Relaxed structures from a DFT study of an adlayer of CH3C on Pt(111)

They can include metastable forms and reference structures, such as a clean host or a free molecule. Learned potentials proposed many of the starting structures, and made any amorphous part.

A slab (C28H42Pt76), relaxed in rev-vdW-DF2 with the first 38 atoms held:
146
Lattice="12.1874 0 0 -6.0937 10.5546 0 0 0 22.5" pbc="T T F"
Pt 0 0 6
Pt 4.811 0.555 6
Pt 9.622 1.111 6
Pt 2.245 1.667 6
Pt 7.056 2.222 6
Pt -0.321 2.777 6
Pt 4.49 3.333 6
Pt 9.301 3.889 6
Pt 1.924 4.444 6
Pt 6.735 5 6
Pt -0.641 5.555 6
Pt 4.169 6.111 6
Pt -3.207 6.666 6
Pt 1.604 7.222 6
Pt 6.414 7.777 6
Pt -0.962 8.333 6
Pt 3.849 8.888 6
Pt -3.528 9.444 6
Pt 1.283 9.999 6
Pt 3.207 0.37 8.283
Pt 8.018 0.926 8.283
Pt 0.641 1.481 8.283
Pt 5.452 2.037 8.283
Pt 10.263 2.592 8.283
Pt 2.886 3.148 8.283
Pt 7.697 3.703 8.283
Pt 0.321 4.259 8.283
Pt 5.132 4.814 8.283
Pt -2.245 5.37 8.283
Pt 2.566 5.925 8.283
Pt 7.377 6.481 8.283
Pt 0 7.036 8.283
Pt 4.811 7.592 8.283
Pt -2.566 8.147 8.283
Pt 2.245 8.703 8.283
Pt -5.132 9.258 8.283
Pt -0.321 9.814 8.283
Pt 4.49 10.369 8.283
Pt 1.68 0.218 10.541
Pt 11.213 1.32 10.533
Pt 0.964 5.683 10.541
Pt 3.244 7.366 10.531
Pt 0.631 8.536 10.506
Pt 5.456 9.049 10.512
Pt 6.422 0.758 10.621
Pt 8.664 2.406 10.6
Pt 1.344 2.96 10.604
Pt 6.098 3.517 10.638
Pt -1.306 4.075 10.597
Pt 8.333 5.208 10.632
Pt 5.776 6.263 10.61
Pt -1.621 6.845 10.599
Pt -4.148 7.958 10.594
Pt -1.894 9.646 10.601
Pt 2.896 10.201 10.578
Pt 3.919 1.867 10.655
Pt 3.552 4.608 10.726
Pt 1.55 7.267 12.673
Pt -6.024 10.497 12.708
Pt 3.87 8.915 12.85
Pt -0.328 2.691 12.876
Pt -0.726 5.519 12.93
Pt 6.457 7.8 12.906
Pt -0.947 8.243 12.925
Pt -3.494 9.417 12.902
Pt 1.357 9.968 12.906
Pt 2.252 1.654 12.973
Pt 7.231 2.189 12.962
Pt 9.314 3.897 13.038
Pt 6.779 5.041 12.989
Pt 1.86 4.457 13.134
Pt 4.165 6.17 13.146
Pt 4.883 0.477 13.215
Pt 9.747 1.031 13.328
Pt 4.544 3.317 13.258
Pt -3.203 6.715 13.425
C -0.626 1.139 14.147
C 2.39 6.135 14.076
C 3.139 0.303 14.197
C 0.134 4.176 14.157
C 4.873 7.764 14.155
C -0.167 9.613 14.182
C 2.86 9.988 14.245
C 5.69 1.996 14.251
C 8.76 2.417 14.339
C 2.822 3.112 14.275
C 5.219 4.894 14.293
C 8.272 5.113 14.341
C -1.423 6.831 14.314
C -4.283 8.156 14.271
C 2.033 6.486 15.465
C -0.283 0.959 15.577
C -0.08 4.057 15.623
H 0.966 6.32 15.588
H 2.197 7.55 15.618
C 4.877 7.931 15.626
C -0.118 9.387 15.649
C 3.132 0.26 15.681
C 6.014 1.989 15.695
C -4.429 8.352 15.729
C 2.779 9.932 15.729
H 0.748 1.276 15.751
C 8.992 2.415 15.822
C 2.743 3.158 15.774
H -1.153 4.114 15.818
C 5.151 5.015 15.785
C 8.196 5.067 15.826
C -1.373 6.781 15.804
H 5.758 10.452 15.846
H 6.799 1.258 15.89
H 0.601 8.602 15.889
H 5.115 8.958 15.903
H 6.433 2.95 15.988
H 9.854 3.049 16.04
H 0.268 3.105 16.014
H -1.085 9.05 16.017
H -5.011 9.244 15.97
H -2.492 9.903 16.048
H 8.099 0.06 16.084
H 2.134 0.301 16.125
H 3.707 1.079 16.105
H 2.448 4.15 16.125
H 4.217 5.489 16.096
H 5.609 7.298 16.114
H 3.921 7.678 16.082
H 2.52 8.959 16.147
H 9.272 1.429 16.178
H 2.017 2.452 16.187
H 7.446 4.372 16.203
H 0.399 4.834 16.228
H 5.96 5.619 16.193
H -1.661 5.792 16.152
H 7.957 6.052 16.234
H 7.255 7.508 16.204
H -3.464 8.443 16.235
H 3.722 10.228 16.205
H 0.135 10.267 16.242
H 11.251 1.506 16.27
H 3.7 2.935 16.253
H 5.19 4.059 16.309
H 9.145 4.783 16.286
H 2.555 5.943 16.271
H -0.404 7.005 16.255
H -2.096 7.47 16.256
H 5.184 1.768 16.383
H 8.181 2.75 16.464

A slab (C28H42Pt76), relaxed in rev-vdW-DF2 with the first 38 atoms held:
146
Lattice="12.1874 0 0 -6.0937 10.5546 0 0 0 22.5" pbc="T T F"
Pt 0 0 6
Pt 4.811 0.555 6
Pt 9.622 1.111 6
Pt 2.245 1.667 6
Pt 7.056 2.222 6
Pt -0.321 2.777 6
Pt 4.49 3.333 6
Pt 9.301 3.889 6
Pt 1.924 4.444 6
Pt 6.735 5 6
Pt -0.641 5.555 6
Pt 4.169 6.111 6
Pt -3.207 6.666 6
Pt 1.604 7.222 6
Pt 6.414 7.777 6
Pt -0.962 8.333 6
Pt 3.849 8.888 6
Pt -3.528 9.444 6
Pt 1.283 9.999 6
Pt 3.207 0.37 8.283
Pt 8.018 0.926 8.283
Pt 0.641 1.481 8.283
Pt 5.452 2.037 8.283
Pt 10.263 2.592 8.283
Pt 2.886 3.148 8.283
Pt 7.697 3.703 8.283
Pt 0.321 4.259 8.283
Pt 5.132 4.814 8.283
Pt -2.245 5.37 8.283
Pt 2.566 5.925 8.283
Pt 7.377 6.481 8.283
Pt 0 7.036 8.283
Pt 4.811 7.592 8.283
Pt -2.566 8.147 8.283
Pt 2.245 8.703 8.283
Pt -5.132 9.258 8.283
Pt -0.321 9.814 8.283
Pt 4.49 10.369 8.283
Pt 6.376 0.724 10.541
Pt 11.233 1.345 10.542
Pt 8.673 2.439 10.514
Pt 3.247 7.38 10.541
Pt 0.617 8.516 10.512
Pt 5.472 9.051 10.513
Pt 2.893 10.188 10.532
Pt 1.67 0.222 10.553
Pt 6.042 3.559 10.551
Pt -1.272 4.081 10.622
Pt 8.335 5.218 10.63
Pt 0.964 5.674 10.552
Pt 5.774 6.293 10.625
Pt -1.62 6.835 10.625
Pt -4.139 7.962 10.628
Pt -1.927 9.639 10.627
Pt 3.856 1.876 10.738
Pt 1.303 2.956 10.734
Pt 3.516 4.623 10.738
Pt 7.108 2.254 12.673
Pt 1.551 7.249 12.675
Pt 6.101 10.494 12.672
Pt 9.541 1.094 12.872
Pt 3.879 8.969 12.876
Pt 1.342 9.934 12.874
Pt 9.222 3.927 12.959
Pt 6.759 5.078 12.982
Pt -0.722 5.535 12.981
Pt 6.487 7.825 12.959
Pt -0.955 8.242 12.957
Pt -3.474 9.384 12.982
Pt 4.918 0.484 13.178
Pt 2.247 1.612 13.195
Pt -0.432 2.723 13.176
Pt 4.543 3.36 13.197
Pt 1.877 4.473 13.195
Pt 4.177 6.236 13.182
Pt -3.209 6.668 13.527
C 0.504 1.224 14.107
C 5.748 2.042 14.11
C 2.41 6.176 14.112
C 2.888 10.185 14.143
C 10.016 2.533 14.188
C 4.884 7.835 14.191
C -0.144 9.626 14.187
C 3.255 0.246 14.284
C 2.888 3.149 14.324
C 0.19 4.28 14.284
C 5.216 4.916 14.288
C 8.25 5.02 14.366
C -1.416 6.853 14.365
C -4.268 8.124 14.368
C 0.28 0.757 15.489
C 6.261 2.083 15.494
C 2.123 6.598 15.496
H 11.438 0.409 15.576
H 7.076 1.364 15.585
H 2.336 7.664 15.586
C 2.888 10.184 15.626
C 9.82 2.454 15.657
H 6.685 3.064 15.683
H 1.062 6.473 15.691
C 4.915 8.046 15.66
C 0.022 9.495 15.656
H -5.175 10.455 15.68
C 3.33 0.185 15.779
C 2.887 3.147 15.82
C 0.101 4.244 15.779
C 8.283 4.904 15.849
C 5.233 5.01 15.782
C -1.331 6.941 15.848
H 8.756 2.353 15.886
C -4.386 8.154 15.851
H 0.642 8.626 15.885
H 5.359 9.017 15.89
H 8.408 0.461 16.043
H 2.454 9.272 16.041
H 3.893 10.265 16.044
H 10.338 1.613 16.113
H -0.825 4.696 16.135
H 6.087 5.588 16.136
H 3.927 8.018 16.116
H -2.689 9.712 16.133
H 0.489 10.365 16.113
H 4.213 0.71 16.154
H 2.033 2.598 16.227
H 3.789 2.682 16.228
H 0.111 3.216 16.152
H 10.181 3.334 16.18
H 2.838 4.161 16.23
H 9.32 4.813 16.178
H 4.338 5.514 16.158
H 5.496 7.292 16.183
H 7.209 7.3 16.182
H -1.777 7.88 16.179
H -0.922 9.366 16.179
H 2.47 0.627 16.285
H 0.456 1.496 16.291
H 5.53 1.869 16.294
H 5.279 4.044 16.288
H 7.761 4.049 16.285
H 0.915 4.765 16.285
H 7.9 5.801 16.342
H 2.678 6.074 16.294
H -1.908 6.155 16.343
H -0.328 6.923 16.282
H -3.417 8.044 16.344
H -4.868 9.033 16.286

A slab (C28H42Pt76), relaxed in rev-vdW-DF2 with the first 38 atoms held:
146
Lattice="12.1874 0 0 -6.0937 10.5546 0 0 0 22.5" pbc="T T F"
Pt 0 0 6
Pt 4.811 0.555 6
Pt 9.622 1.111 6
Pt 2.245 1.667 6
Pt 7.056 2.222 6
Pt -0.321 2.777 6
Pt 4.49 3.333 6
Pt 9.301 3.889 6
Pt 1.924 4.444 6
Pt 6.735 5 6
Pt -0.641 5.555 6
Pt 4.169 6.111 6
Pt -3.207 6.666 6
Pt 1.604 7.222 6
Pt 6.414 7.777 6
Pt -0.962 8.333 6
Pt 3.849 8.888 6
Pt -3.528 9.444 6
Pt 1.283 9.999 6
Pt 3.207 0.37 8.283
Pt 8.018 0.926 8.283
Pt 0.641 1.481 8.283
Pt 5.452 2.037 8.283
Pt 10.263 2.592 8.283
Pt 2.886 3.148 8.283
Pt 7.697 3.703 8.283
Pt 0.321 4.259 8.283
Pt 5.132 4.814 8.283
Pt -2.245 5.37 8.283
Pt 2.566 5.925 8.283
Pt 7.377 6.481 8.283
Pt 0 7.036 8.283
Pt 4.811 7.592 8.283
Pt -2.566 8.147 8.283
Pt 2.245 8.703 8.283
Pt -5.132 9.258 8.283
Pt -0.321 9.814 8.283
Pt 4.49 10.369 8.283
Pt 1.611 0.149 10.509
Pt 11.225 1.327 10.546
Pt 3.918 1.897 10.513
Pt 1.269 3.029 10.519
Pt 3.227 7.331 10.545
Pt 5.502 9.052 10.54
Pt 2.895 10.21 10.507
Pt 6.47 0.777 10.559
Pt 8.643 2.474 10.64
Pt -1.322 4.105 10.562
Pt 0.971 5.733 10.619
Pt -1.623 6.849 10.618
Pt -4.179 7.928 10.645
Pt 0.659 8.499 10.556
Pt -1.924 9.625 10.553
Pt 3.567 4.621 10.737
Pt 8.302 5.229 10.661
Pt 6.119 3.551 10.754
Pt 5.779 6.285 10.767
Pt 2.239 1.661 12.598
Pt 3.824 8.919 12.664
Pt 4.867 0.489 12.776
Pt 0.013 0.15 12.883
Pt 9.677 1.073 12.887
Pt -0.365 2.826 12.915
Pt -0.878 8.372 12.9
Pt -3.481 9.598 12.934
Pt 1.342 9.912 12.893
Pt 9.391 3.966 12.991
Pt -0.582 5.609 12.967
Pt 1.613 7.185 12.959
Pt 7.154 2.112 13.22
Pt 4.532 3.211 13.184
Pt 1.959 4.384 13.192
Pt 4.191 6.143 13.233
Pt -3.164 6.828 13.23
Pt 6.419 7.968 13.194
Pt 6.797 5.006 13.252
C 2.798 2.806 14.107
C 4.657 7.88 14.137
C 8.198 0.683 14.194
C 11.204 1.366 14.152
C 5.449 1.74 14.229
C 0.264 4.214 14.219
C -2.14 5.455 14.243
C -2.414 8.45 14.185
C 0.686 8.493 14.167
C -5.06 9.591 14.197
C 7.877 3.644 14.285
C 5.129 4.747 14.345
C 2.506 5.974 14.313
C 7.354 6.61 14.349
C 2.539 2.17 15.424
H 3.085 1.224 15.462
H 1.479 1.916 15.485
C 4.343 8.338 15.512
C 11.112 1.438 15.63
H 3.258 8.371 15.634
C 0.63 8.462 15.646
C -2.327 8.704 15.645
H 4.732 9.349 15.642
C 8.303 0.432 15.655
C 5.397 1.5 15.708
C 8.103 3.538 15.749
C 0.228 4.15 15.704
C -2.061 5.637 15.728
C -5.062 9.802 15.678
C 5.05 4.631 15.835
C 2.445 5.968 15.809
C 7.196 6.668 15.835
H -2.057 9.754 15.815
H 2.904 10.166 15.838
H 5.139 0.458 15.937
H 10.432 2.248 15.911
H 9.065 3.054 15.933
H -1.18 6.243 15.963
H 0.147 7.535 15.984
H -5.956 10.316 16.01
H -4.215 10.416 15.998
H 7.349 0.134 16.082
H 10.694 0.531 16.077
H -0.119 1.646 16.122
H -0.652 3.634 16.075
H 1.092 3.631 16.113
H 4.162 4.069 16.133
H -2.913 6.185 16.115
H 6.259 7.155 16.1
H 1.621 8.493 16.112
H 0.049 9.296 16.053
H 8.652 1.289 16.232
H 6.359 1.683 16.19
H 4.682 2.134 16.232
H 5.909 4.096 16.247
H 2.511 4.952 16.205
H 0.23 5.137 16.161
H 1.517 6.387 16.193
H -1.6 8.078 16.157
H -3.271 8.556 16.159
H 2.806 2.761 16.322
H 7.346 2.944 16.271
H 8.162 4.494 16.262
H -1.98 4.722 16.314
H 4.994 5.599 16.343
H 7.163 5.693 16.317
H 3.255 6.53 16.272
H 7.984 7.228 16.344
H 4.737 7.73 16.345
H -5.044 8.877 16.253

A slab (C38H57Pt76), relaxed in rev-vdW-DF2 with the first 38 atoms held:
171
Lattice="12.1874 0 0 -6.0937 10.5546 0 0 0 22.5" pbc="T T F"
Pt 0 0 6
Pt 4.811 0.555 6
Pt 9.622 1.111 6
Pt 2.245 1.667 6
Pt 7.056 2.222 6
Pt -0.321 2.777 6
Pt 4.49 3.333 6
Pt 9.301 3.889 6
Pt 1.924 4.444 6
Pt 6.735 5 6
Pt -0.641 5.555 6
Pt 4.169 6.111 6
Pt -3.207 6.666 6
Pt 1.604 7.222 6
Pt 6.414 7.777 6
Pt -0.962 8.333 6
Pt 3.849 8.888 6
Pt -3.528 9.444 6
Pt 1.283 9.999 6
Pt 3.207 0.37 8.283
Pt 8.018 0.926 8.283
Pt 0.641 1.481 8.283
Pt 5.452 2.037 8.283
Pt 10.263 2.592 8.283
Pt 2.886 3.148 8.283
Pt 7.697 3.703 8.283
Pt 0.321 4.259 8.283
Pt 5.132 4.814 8.283
Pt -2.245 5.37 8.283
Pt 2.566 5.925 8.283
Pt 7.377 6.481 8.283
Pt 0 7.036 8.283
Pt 4.811 7.592 8.283
Pt -2.566 8.147 8.283
Pt 2.245 8.703 8.283
Pt -5.132 9.258 8.283
Pt -0.321 9.814 8.283
Pt 4.49 10.369 8.283
Pt 1.612 0.188 10.59
Pt 6.423 0.743 10.59
Pt 11.234 1.298 10.59
Pt 3.857 1.854 10.59
Pt 8.668 2.41 10.59
Pt 1.291 2.965 10.59
Pt 6.102 3.521 10.59
Pt -1.274 4.076 10.59
Pt 3.536 4.632 10.59
Pt 8.347 5.187 10.59
Pt 0.97 5.743 10.59
Pt 5.781 6.298 10.59
Pt -1.595 6.854 10.59
Pt 3.216 7.409 10.59
Pt -4.161 7.965 10.59
Pt 0.65 8.52 10.59
Pt 5.461 9.076 10.59
Pt -1.916 9.631 10.59
Pt 2.895 10.187 10.59
Pt 0.024 0.007 12.963
Pt 4.835 0.562 12.963
Pt 9.646 1.118 12.963
Pt 2.269 1.673 12.963
Pt 7.08 2.229 12.963
Pt -0.297 2.784 12.963
Pt 4.514 3.34 12.963
Pt 9.325 3.895 12.963
Pt 1.948 4.451 12.963
Pt 6.759 5.006 12.963
Pt -0.618 5.562 12.963
Pt 4.193 6.117 12.963
Pt -3.183 6.673 12.963
Pt 1.627 7.228 12.963
Pt 6.438 7.784 12.963
Pt -0.938 8.339 12.963
Pt 3.873 8.895 12.963
Pt -3.504 9.45 12.963
Pt 1.307 10.006 12.963
C 3.233 0.378 14.136
C 8.044 0.933 14.136
C 0.668 1.489 14.136
C 5.478 2.045 14.136
C 10.289 2.6 14.136
C 2.912 3.155 14.136
C 7.723 3.711 14.136
C 0.347 4.266 14.136
C 5.157 4.822 14.136
C -2.219 5.377 14.136
C 2.591 5.933 14.136
C 7.402 6.489 14.136
C 0.026 7.044 14.136
C 4.837 7.6 14.136
C -2.54 8.155 14.136
C 2.271 8.711 14.136
C -5.106 9.266 14.136
C -0.295 9.822 14.136
C 4.516 10.377 14.136
C 3.09 0.281 15.603
C 7.9 0.836 15.603
C 0.524 1.392 15.603
C 5.335 1.947 15.603
C 10.145 2.503 15.603
C 2.769 3.058 15.603
C 7.579 3.614 15.603
C 0.203 4.169 15.603
C 5.014 4.725 15.603
C -2.363 5.28 15.604
C 2.448 5.836 15.604
C 7.259 6.391 15.604
C -0.118 6.947 15.604
C 4.693 7.502 15.604
C -2.683 8.058 15.604
C 2.128 8.613 15.603
C -5.249 9.169 15.604
C -0.438 9.724 15.604
C 4.372 10.28 15.603
H 9.5 0.065 15.89
H 0.545 0.38 15.933
H 2.123 0.62 15.89
H 5.356 0.936 15.933
H 6.934 1.176 15.89
H 10.167 1.491 15.933
H -0.443 1.732 15.89
H 2.79 2.046 15.933
H 4.368 2.287 15.889
H 7.601 2.602 15.933
H 9.179 2.842 15.889
H 0.224 3.158 15.934
H 1.802 3.398 15.89
H 5.035 3.713 15.933
H 6.613 3.953 15.891
H -2.341 4.269 15.934
H -0.763 4.509 15.89
H 2.469 4.824 15.933
H 4.047 5.064 15.89
H 7.28 5.38 15.934
H 8.858 5.62 15.89
H -0.096 5.935 15.934
H 1.482 6.175 15.89
H 4.715 6.491 15.934
H 6.292 6.731 15.89
H -2.662 7.046 15.934
H -1.084 7.286 15.891
H 2.149 7.602 15.934
H 3.727 7.842 15.892
H 6.96 8.157 15.934
H -3.65 8.398 15.891
H -0.417 8.713 15.934
H 1.161 8.953 15.889
H 4.394 9.268 15.934
H 5.972 9.508 15.89
H -2.983 9.824 15.934
H -1.405 10.064 15.891
H 1.828 10.379 15.933
H 11.15 0.24 16.263
H 3.773 0.796 16.263
H 8.584 1.351 16.263
H 1.207 1.906 16.264
H 6.018 2.462 16.264
H -1.359 3.017 16.264
H 3.452 3.573 16.264
H 8.264 4.128 16.263
H 0.887 4.684 16.263
H 5.698 5.239 16.263
H -1.679 5.795 16.264
H 3.132 6.35 16.264
H 7.943 6.906 16.263
H 0.567 7.461 16.263
H 5.378 8.017 16.263
H -1.999 8.572 16.263
H 2.811 9.128 16.263
H -4.566 9.684 16.264
H 0.246 10.239 16.263
